Relaxed structures from a DFT study of one H2 molecule in amorphous SiO2

They can include metastable forms, forms that only their symmetry keeps from distorting, and reference structures, such as a clean host or a free molecule. Many lattices were held, and may come from another functional. Learned potentials proposed many of the starting structures, and made any amorphous part.

A cell of the film with one added H2 (2 H, 72 O and 36 Si atoms), relaxed in r2SCAN+rVV10:
110
Lattice="11.881 -0.0598 -0.2969 -0.0683 11.3876 -0.4657 -0.3172 -0.477 11.2424" pbc="T T T"
O 8.46 9.515 -0.223
Si 2.639 0.46 -0.076
O 4.042 1.253 -0.15
O 5.248 3.531 -0.113
Si 10.961 4.692 -0.08
Si 7.261 6.016 -0.075
Si 0.952 2.709 0.198
O 2.073 3.865 0.586
O 8.224 7.107 0.6
O 8.574 0.662 0.893
O 9.836 4.149 0.958
Si 8.814 8.54 1.011
O 11.521 10.77 1.016
O 6.755 5.114 1.16
O 0.161 5.506 1.169
Si 5.907 3.749 1.341
O 10.407 8.397 1.282
O 2.217 0.164 1.457
O 0.398 2.056 1.587
Si 1.681 5.117 1.572
O 2.557 6.48 1.578
O 1.147 8.7 1.653
O 6.718 2.407 1.762
Si 11.623 9.326 1.766
Si 0.795 0.599 2.142
Si 7.871 1.335 2.171
O 8.229 9.138 2.385
Si 9.734 3.685 2.524
O 4.855 4.113 2.518
Si 2.168 7.781 2.498
O 9.087 2.217 2.789
O 3.472 8.611 2.952
O 7.253 0.15 3.122
O 1.689 4.607 3.09
H 4.161 0.383 3.221
O 8.745 4.792 3.159
O 11.134 3.664 3.333
Si 7.249 10.022 3.306
O 5.895 9.126 3.406
O 11.658 9.657 3.38
O 0.876 0.691 3.74
O 4.756 6.526 3.7
H 4.385 0.754 3.827
Si 4.992 4.93 3.917
O 1.388 7.39 3.861
Si 4.706 8.15 3.905
Si 0.64 4.222 4.255
Si 0.375 11.025 4.432
O 6.484 4.876 4.523
Si 8.078 4.828 4.615
O 7.802 10.147 4.813
O 3.999 4.143 4.923
O 1.479 3.133 5.092
O 0.368 5.487 5.237
O 1.74 10.862 5.316
O 8.429 3.481 5.412
O 8.757 6.065 5.402
Si 1.167 6.885 5.37
O 4.509 8.356 5.515
O 11.207 0.186 5.608
Si 2.946 3.271 5.782
O 3.389 1.721 6.077
O 2.609 6.641 6.079
Si 7.874 10.951 6.201
O 0.308 7.928 6.261
O 8.389 1.074 6.353
O 10.53 2.546 6.623
Si 8.902 2.563 6.622
Si 3.75 7.586 6.735
Si 2.379 0.647 6.773
Si 11.413 1.221 6.863
Si 9.28 6.149 6.924
O 6.422 11.014 6.924
O 2.774 4.07 7.161
O 9.838 7.631 7.183
O 8.949 10.247 7.181
O 1.117 1.528 7.32
O 10.529 5.149 7.306
Si 11.416 7.984 7.386
O 2.926 8.639 7.648
O 4.798 6.8 7.695
O 8.029 5.776 7.87
O 11.415 9.492 7.944
O 3.078 -0.088 8.009
O 8.22 3.118 7.994
O 10.86 0.612 8.245
Si 10.204 10.558 8.158
O 5.848 4.461 8.348
Si 3.266 9.981 8.443
Si 7.47 4.425 8.57
Si 11.508 5.374 8.601
Si 2.515 4.114 8.737
O 0.152 6.976 8.753
O 4.837 10.041 8.802
Si 5.991 -0.194 8.918
Si 4.958 5.726 8.913
O 0.94 4.469 8.999
O 5.377 1.298 9.159
O 3.061 2.703 9.337
O 3.461 5.283 9.352
O 9.733 10.612 9.696
O 2.36 10.047 9.787
O 7.23 -0.453 9.888
O 10.496 5.213 9.887
Si 4.269 1.975 10.138
O 7.747 4.538 10.162
O 5.765 6.238 10.249
O 11.257 2.878 10.456
Si 8.311 10.537 10.457
O 1.207 1.012 10.561

A cell of the film with one added H2 (2 H, 72 O and 36 Si atoms), relaxed in r2SCAN+rVV10:
110
Lattice="11.881 -0.0598 -0.2969 -0.0683 11.3876 -0.4657 -0.3172 -0.477 11.2424" pbc="T T T"
H 3.621 8.526 -0.214
O 8.454 9.518 -0.237
O 5.244 3.54 -0.121
Si 10.958 4.7 -0.08
Si 7.27 6.012 -0.084
H 4.343 8.435 -0.048
Si 0.951 2.719 0.197
O 2.071 3.875 0.586
O 8.227 7.109 0.588
O 8.569 0.658 0.895
O 9.832 4.155 0.957
Si 8.807 8.546 1
O 11.525 10.775 1.007
O 6.761 5.116 1.153
O 0.157 5.514 1.17
Si 5.905 3.756 1.332
O 10.399 8.408 1.277
O 2.222 0.171 1.446
O 0.4 2.061 1.584
Si 1.676 5.122 1.575
O 2.554 6.483 1.588
O 1.142 8.699 1.649
O 6.71 2.41 1.751
Si 11.62 9.331 1.758
Si 0.8 0.601 2.133
Si 7.861 1.34 2.166
O 8.21 9.145 2.369
Si 9.728 3.69 2.523
O 4.856 4.123 2.511
Si 2.159 7.784 2.504
O 9.076 2.224 2.785
O 3.454 8.616 2.975
O 7.233 0.159 3.119
O 1.68 4.607 3.091
O 8.744 4.802 3.156
O 11.126 3.664 3.334
Si 7.238 10.029 3.299
O 5.88 9.141 3.405
O 11.653 9.661 3.372
O 0.882 0.691 3.731
O 4.762 6.535 3.693
Si 4.994 4.939 3.912
O 1.365 7.388 3.858
Si 4.701 8.157 3.909
Si 0.633 4.222 4.256
Si 0.376 11.026 4.422
O 6.484 4.881 4.522
Si 8.079 4.836 4.614
O 7.802 10.151 4.804
O 3.995 4.155 4.913
O 1.475 3.134 5.089
O 0.362 5.485 5.242
O 1.742 10.858 5.303
O 8.437 3.49 5.408
O 8.756 6.074 5.402
Si 1.157 6.885 5.37
O 4.514 8.356 5.52
O 11.212 0.19 5.601
Si 2.947 3.272 5.769
O 3.392 1.72 6.045
O 2.604 6.646 6.072
Si 7.877 10.957 6.192
O 8.396 1.078 6.339
O 0.299 7.929 6.261
O 10.539 2.548 6.616
Si 8.911 2.565 6.613
Si 3.748 7.584 6.735
Si 2.388 0.647 6.751
Si 11.422 1.223 6.856
Si 9.277 6.152 6.925
O 6.425 11.021 6.916
O 2.778 4.064 7.153
O 9.833 7.634 7.193
O 8.952 10.255 7.172
O 1.128 1.523 7.311
O 10.526 5.153 7.306
Si 11.411 7.987 7.389
O 2.929 8.638 7.65
O 4.796 6.791 7.688
O 8.025 5.773 7.866
O 11.412 9.495 7.946
O 3.103 -0.089 7.978
O 8.227 3.115 7.987
O 10.868 0.616 8.238
Si 10.204 10.566 8.154
O 5.849 4.452 8.342
Si 3.27 9.989 8.429
Si 7.471 4.418 8.564
Si 11.509 5.376 8.599
Si 2.514 4.112 8.728
O 0.153 6.979 8.753
O 4.839 10.049 8.799
Si 5.991 -0.186 8.91
Si 4.959 5.718 8.906
O 0.939 4.47 8.99
O 5.38 1.308 9.15
O 3.059 2.702 9.33
O 3.462 5.279 9.346
O 9.73 10.623 9.691
O 2.341 10.074 9.756
O 7.23 -0.439 9.882
O 10.497 5.22 9.886
Si 4.271 1.981 10.13
O 7.753 4.529 10.155
O 5.775 6.23 10.236
O 11.253 2.886 10.456
Si 8.307 10.544 10.451
O 1.207 1.029 10.556
O 3.728 0.78 11.083
Si 2.321 -0.004 11.155

A cell of the film with one added H2 (2 H, 72 O and 36 Si atoms), relaxed in r2SCAN+rVV10:
110
Lattice="11.881 -0.0598 -0.2969 -0.0683 11.3876 -0.4657 -0.3172 -0.477 11.2424" pbc="T T T"
O 8.441 9.536 -0.225
Si 2.657 0.468 -0.077
O 5.244 3.553 -0.128
Si 10.961 4.691 -0.09
Si 7.258 6.025 -0.088
Si 0.96 2.712 0.194
O 2.077 3.874 0.577
O 8.224 7.119 0.578
O 8.591 0.686 0.873
O 9.832 4.153 0.948
Si 8.806 8.552 0.998
O 11.537 10.781 1.006
O 6.756 5.127 1.152
O 0.16 5.51 1.156
Si 5.905 3.763 1.327
O 10.401 8.418 1.266
O 2.241 0.174 1.459
O 0.415 2.063 1.587
Si 1.679 5.123 1.563
O 2.555 6.485 1.574
O 1.142 8.702 1.649
O 6.713 2.415 1.736
Si 11.622 9.337 1.756
Si 0.815 0.604 2.138
Si 7.867 1.345 2.146
O 8.218 9.132 2.38
Si 9.726 3.695 2.516
O 4.858 4.12 2.51
Si 2.164 7.785 2.494
O 9.071 2.231 2.784
O 3.469 8.611 2.95
O 7.243 0.149 3.08
O 1.68 4.611 3.081
O 8.744 4.81 3.15
O 11.125 3.669 3.324
Si 7.244 10.033 3.29
O 5.886 9.146 3.407
O 11.65 9.667 3.371
O 0.891 0.692 3.736
O 4.772 6.533 3.693
Si 4.995 4.934 3.911
O 1.381 7.393 3.856
Si 4.706 8.156 3.901
Si 0.631 4.227 4.246
Si 0.375 11.03 4.425
O 6.485 4.866 4.523
Si 8.081 4.84 4.609
O 7.806 10.18 4.792
H 6.256 1.916 4.938
O 3.984 4.16 4.908
O 1.468 3.136 5.082
O 0.362 5.49 5.23
H 5.644 1.779 5.339
O 1.736 10.857 5.314
O 8.463 3.501 5.404
O 8.744 6.088 5.395
Si 1.16 6.887 5.365
O 4.504 8.36 5.51
O 11.211 0.203 5.599
Si 2.938 3.276 5.765
O 3.377 1.721 6.047
O 2.602 6.646 6.076
Si 7.889 10.973 6.186
O 0.299 7.93 6.253
O 8.441 1.087 6.351
Si 8.928 2.583 6.618
O 10.556 2.569 6.631
Si 3.746 7.59 6.73
Si 2.38 0.647 6.761
Si 11.421 1.23 6.861
Si 9.27 6.164 6.917
O 2.772 4.066 7.149
O 9.832 7.644 7.184
O 8.952 10.25 7.165
O 1.126 1.528 7.32
O 10.517 5.162 7.294
O 6.504 -0.337 7.371
Si 11.412 7.989 7.381
O 2.931 8.645 7.646
O 4.795 6.8 7.684
O 8.02 5.789 7.863
O 11.42 9.498 7.934
O 3.094 -0.083 7.992
O 8.226 3.132 7.983
Si 10.205 10.561 8.145
O 10.862 0.617 8.238
O 5.844 4.463 8.338
Si 3.28 9.99 8.433
Si 7.466 4.432 8.56
Si 11.502 5.376 8.589
Si 2.508 4.116 8.723
O 0.147 6.979 8.747
O 4.854 10.054 8.779
Si 6 -0.172 8.9
Si 4.953 5.727 8.902
O 0.932 4.47 8.981
O 5.379 1.317 9.145
O 3.056 2.708 9.328
O 3.454 5.287 9.338
O 9.734 10.605 9.683
O 2.381 10.058 9.782
O 7.238 -0.427 9.872
O 10.492 5.206 9.874
Si 4.271 1.99 10.127
O 7.742 4.544 10.151
O 5.758 6.241 10.238
Si 8.312 10.552 10.443
O 11.26 2.875 10.453
O 1.217 1.014 10.56
O 3.738 0.79 11.086

A cell of the film with one added H2 (2 H, 72 O and 36 Si atoms), relaxed in r2SCAN+rVV10:
110
Lattice="11.881 -0.0598 -0.2969 -0.0683 11.3876 -0.4657 -0.3172 -0.477 11.2424" pbc="T T T"
O 8.488 9.501 -0.28
O 5.271 3.531 -0.162
Si 10.989 4.67 -0.121
Si 7.278 6.01 -0.11
H 5.457 9.757 0.148
Si 0.988 2.691 0.168
O 2.104 3.853 0.552
O 8.235 7.105 0.567
H 5.128 9.864 0.809
O 8.581 0.636 0.872
O 9.862 4.129 0.917
Si 8.825 8.539 0.969
O 11.56 10.758 0.979
O 6.779 5.105 1.125
O 0.187 5.492 1.125
Si 5.922 3.745 1.296
O 10.417 8.396 1.253
O 2.266 0.152 1.437
Si 1.705 5.105 1.535
O 2.581 6.468 1.548
O 0.438 2.041 1.559
O 1.163 8.678 1.626
O 6.726 2.399 1.717
Si 11.642 9.314 1.733
Si 0.837 0.582 2.111
Si 7.874 1.328 2.138
O 8.228 9.15 2.332
Si 9.756 3.673 2.486
O 4.867 4.111 2.47
Si 2.19 7.767 2.469
O 9.091 2.213 2.752
O 3.496 8.598 2.919
O 7.244 0.157 3.101
O 1.706 4.598 3.054
O 8.782 4.794 3.121
O 11.155 3.64 3.294
O 11.673 9.646 3.347
Si 7.262 10.025 3.274
O 5.91 9.128 3.401
O 0.908 0.673 3.71
O 4.787 6.517 3.671
O 1.416 7.378 3.835
Si 5.017 4.918 3.875
Si 4.725 8.14 3.88
Si 0.658 4.208 4.218
Si 0.397 11.009 4.4
O 6.512 4.85 4.471
Si 8.106 4.825 4.574
O 7.842 10.149 4.772
O 4.024 4.13 4.879
O 1.502 3.122 5.054
O 0.38 5.474 5.198
Si 1.181 6.869 5.341
O 1.76 10.838 5.284
O 8.473 3.487 5.377
O 8.764 6.072 5.365
O 4.512 8.34 5.488
O 11.233 0.179 5.575
Si 2.974 3.25 5.735
O 3.413 1.695 6.014
O 2.618 6.619 6.06
O 0.32 7.915 6.229
Si 7.91 10.953 6.162
O 8.424 1.077 6.316
O 10.567 2.541 6.595
Si 8.939 2.565 6.588
Si 2.408 0.629 6.728
Si 3.759 7.568 6.709
Si 11.447 1.213 6.83
Si 9.292 6.148 6.886
O 6.456 11.014 6.88
O 2.811 4.041 7.12
O 8.981 10.249 7.145
O 9.852 7.628 7.153
O 1.153 1.517 7.278
O 10.539 5.144 7.261
Si 11.432 7.974 7.357
O 2.94 8.624 7.622
O 4.813 6.785 7.663
O 8.043 5.774 7.834
O 11.436 9.479 7.923
O 3.107 -0.103 7.967
O 8.25 3.118 7.958
Si 10.232 10.556 8.129
O 10.902 0.604 8.214
O 5.869 4.449 8.313
Si 3.294 9.969 8.406
Si 7.492 4.42 8.535
Si 11.525 5.355 8.555
Si 2.534 4.093 8.692
O 0.167 6.96 8.719
O 4.869 10.027 8.747
Si 6.017 -0.199 8.872
O 0.956 4.449 8.942
Si 4.974 5.709 8.879
O 5.399 1.291 9.113
O 3.077 2.685 9.301
O 3.476 5.264 9.312
O 9.752 10.623 9.663
O 10.517 5.183 9.842
O 2.401 10.037 9.758
O 7.249 -0.453 9.853
Si 4.294 1.966 10.097
O 7.768 4.535 10.126
O 5.777 6.225 10.215
O 11.291 2.854 10.423
Si 8.329 10.532 10.421
O 1.246 0.992 10.537
Si 2.366 -0.031 11.144
O 3.765 0.768 11.061

A cell of the film with one added H2 (2 H, 72 O and 36 Si atoms), relaxed in r2SCAN+rVV10:
110
Lattice="11.881 -0.0598 -0.2969 -0.0683 11.3876 -0.4657 -0.3172 -0.477 11.2424" pbc="T T T"
O 8.398 9.543 -0.203
O 4.046 1.266 -0.112
O 5.232 3.552 -0.089
Si 10.945 4.683 -0.052
Si 7.249 6.021 -0.063
Si 2.648 0.467 -0.028
Si 0.955 2.715 0.237
O 2.067 3.883 0.616
O 8.212 7.121 0.598
O 8.574 0.671 0.94
O 9.82 4.138 0.987
Si 8.774 8.562 1.02
O 11.525 10.797 1.04
O 6.746 5.13 1.181
O 0.139 5.509 1.195
O 10.37 8.442 1.287
Si 5.896 3.767 1.364
O 2.233 0.177 1.509
O 0.416 2.074 1.637
Si 1.661 5.13 1.602
O 2.53 6.497 1.615
O 1.113 8.706 1.685
O 6.704 2.42 1.78
Si 11.595 9.349 1.786
Si 0.806 0.612 2.184
Si 7.849 1.346 2.206
O 8.18 9.139 2.4
O 4.849 4.129 2.546
Si 2.132 7.792 2.537
Si 9.716 3.688 2.558
O 9.058 2.227 2.838
O 3.434 8.621 2.998
O 7.213 0.161 3.149
O 1.668 4.621 3.121
O 8.734 4.805 3.185
Si 7.215 10.03 3.33
O 11.116 3.664 3.364
O 5.854 9.145 3.441
O 11.621 9.671 3.403
O 4.732 6.537 3.732
O 0.871 0.695 3.783
Si 4.981 4.943 3.948
O 1.347 7.4 3.897
Si 4.674 8.16 3.942
Si 0.622 4.226 4.285
Si 0.354 11.026 4.466
O 6.475 4.901 4.552
Si 8.07 4.855 4.643
O 7.78 10.148 4.835
O 3.992 4.147 4.951
O 1.468 3.139 5.117
O 0.343 5.487 5.27
O 8.755 6.098 5.419
Si 1.131 6.889 5.406
O 1.718 10.85 5.35
O 8.427 3.521 5.457
O 11.191 0.19 5.645
O 4.48 8.361 5.552
Si 2.937 3.267 5.803
O 3.373 1.71 6.082
O 2.574 6.65 6.114
Si 7.865 10.973 6.211
O 8.385 1.087 6.33
O 0.266 7.925 6.301
Si 8.893 2.569 6.643
O 10.521 2.551 6.657
Si 2.366 0.642 6.793
Si 3.724 7.584 6.769
Si 11.405 1.227 6.897
Si 9.265 6.145 6.948
O 2.768 4.057 7.188
O 9.805 7.63 7.246
O 8.947 10.278 7.19
O 1.111 1.531 7.343
O 10.52 5.155 7.325
O 6.489 -0.331 7.412
Si 11.386 7.985 7.433
O 4.771 6.774 7.708
O 2.924 8.638 7.701
O 8.011 5.731 7.868
O 3.065 -0.09 8.032
O 8.197 3.083 8.026
O 11.392 9.495 7.984
H 7.454 8.417 8.075
Si 10.189 10.572 8.188
O 10.862 0.622 8.285
O 5.826 4.44 8.374
H 6.799 8.31 8.41
Si 3.265 9.991 8.478
Si 7.449 4.396 8.591
Si 11.49 5.372 8.629
Si 2.494 4.11 8.761
O 0.129 6.978 8.797
O 4.839 10.068 8.825
Si 5.981 -0.155 8.937
Si 4.938 5.709 8.932
O 0.92 4.467 9.018
O 5.347 1.33 9.167
O 3.029 2.703 9.376
O 3.441 5.277 9.38
O 9.704 10.614 9.721
O 2.369 10.057 9.83
O 7.215 -0.369 9.925
O 10.474 5.195 9.909
Si 4.252 1.991 10.167
O 7.73 4.532 10.181
O 5.751 6.236 10.258
O 11.252 2.869 10.494
Si 8.282 10.565 10.485
O 1.208 1.012 10.61
